Relaxed structures from a DFT study of these cases:
- Hf in place of one Ti atom 1.3 Å below the Al-terminated γ-TiAl(110) surface; indices of the four-atom cell
- Hf in place of one Ti atom 4.2 Å below the Al-terminated γ-TiAl(110) surface; indices of the four-atom cell

They can include metastable forms, forms that only their symmetry keeps from distorting, and reference structures, such as a clean host or a free molecule. Many lattices were held, and may come from another functional. Learned potentials proposed many of the starting structures, and made any amorphous part.

A slab (30 Al, 1 Hf and 23 Ti atoms), relaxed in rev-vdW-DF2 with the first 18 atoms held:
54
Lattice="8.5959 0 0 -2.7507 7.9604 0 0 0 24.7" pbc="T T F"
Al 4.298 0 5.5
Al -0.459 1.327 5.5
Al 3.381 2.654 5.5
Al -1.375 3.98 5.5
Al 2.464 5.307 5.5
Al -2.292 6.634 5.5
Ti 1.92 0.663 6.904
Ti 5.759 1.99 6.904
Ti 1.003 3.317 6.904
Ti 4.842 4.644 6.904
Ti 0.086 5.97 6.904
Ti 3.925 7.297 6.904
Al 4.298 0 8.307
Al -0.459 1.327 8.307
Al 3.381 2.654 8.307
Al -1.375 3.98 8.307
Al 2.464 5.307 8.307
Al -2.292 6.634 8.307
Ti 1.92 0.664 9.729
Ti 5.758 1.99 9.727
Ti 1.003 3.317 9.723
Ti 4.843 4.645 9.727
Ti 0.085 5.97 9.729
Ti 3.925 7.297 9.726
Al 4.293 0 11.118
Al -0.456 1.327 11.113
Al 3.379 2.652 11.115
Al -1.375 3.984 11.115
Al 2.46 5.309 11.114
Al -2.29 6.637 11.118
Ti 1.92 0.663 12.523
Ti 5.759 1.99 12.499
Ti 1.002 3.318 12.494
Ti 4.842 4.646 12.498
Ti 0.084 5.973 12.523
Ti 3.925 7.298 12.499
Al 4.297 0.004 13.931
Al 8.139 1.315 13.919
Al 3.393 2.643 13.923
Al 7.208 3.993 13.923
Al 2.462 5.321 13.919
Al 6.303 6.633 13.931
Ti 5.784 1.995 15.321
Ti 4.817 4.642 15.32
Ti 3.925 7.298 15.316
Ti 1.928 0.635 15.411
Ti 0.077 6.003 15.411
Hf 1.002 3.318 15.456
Al 4.348 0.021 16.676
Al 8.07 1.264 16.711
Al 3.479 2.648 16.707
Al 7.122 3.99 16.707
Al 2.531 5.371 16.71
Al 6.252 6.615 16.676

A slab (30 Al, 1 Hf and 23 Ti atoms), relaxed in rev-vdW-DF2 with the first 18 atoms held:
54
Lattice="8.5959 0 0 -2.7507 7.9604 0 0 0 24.7" pbc="T T F"
Al 4.298 0 5.5
Al -0.459 1.327 5.5
Al 3.381 2.654 5.5
Al -1.375 3.98 5.5
Al 2.464 5.307 5.5
Al -2.292 6.634 5.5
Ti 1.92 0.663 6.904
Ti 5.759 1.99 6.904
Ti 1.003 3.317 6.904
Ti 4.842 4.644 6.904
Ti 0.086 5.97 6.904
Ti 3.925 7.297 6.904
Al 4.298 0 8.307
Al -0.459 1.327 8.307
Al 3.381 2.654 8.307
Al -1.375 3.98 8.307
Al 2.464 5.307 8.307
Al -2.292 6.634 8.307
Ti 1.921 0.663 9.729
Ti 5.759 1.99 9.7
Ti 1.001 3.318 9.729
Ti 4.841 4.645 9.74
Ti 0.086 5.971 9.728
Ti 3.927 7.296 9.74
Al -0.434 1.312 11.113
Al 3.354 2.671 11.113
Al -1.368 4.006 11.108
Al 2.453 5.302 11.128
Al -2.284 6.642 11.128
Al 1.538 7.937 11.108
Ti 1.948 0.673 12.53
Hf 5.758 1.993 12.54
Ti 0.972 3.313 12.53
Ti 4.837 4.681 12.531
Ti 0.084 5.973 12.529
Ti 3.928 7.265 12.531
Al -0.432 1.317 13.977
Al 3.351 2.671 13.977
Al -1.366 4.009 13.982
Al 2.451 5.304 13.957
Al -2.284 6.644 13.958
Al 1.534 7.938 13.982
Ti 1.917 0.668 15.399
Ti 5.756 1.996 15.436
Ti 1.001 3.325 15.399
Ti 4.838 4.648 15.386
Ti 0.083 5.976 15.398
Ti 3.924 7.305 15.386
Al 4.293 0.001 16.719
Al -0.455 1.331 16.717
Al 3.37 2.664 16.717
Al -1.377 3.994 16.718
Al 2.461 5.315 16.702
Al 6.3 6.64 16.702
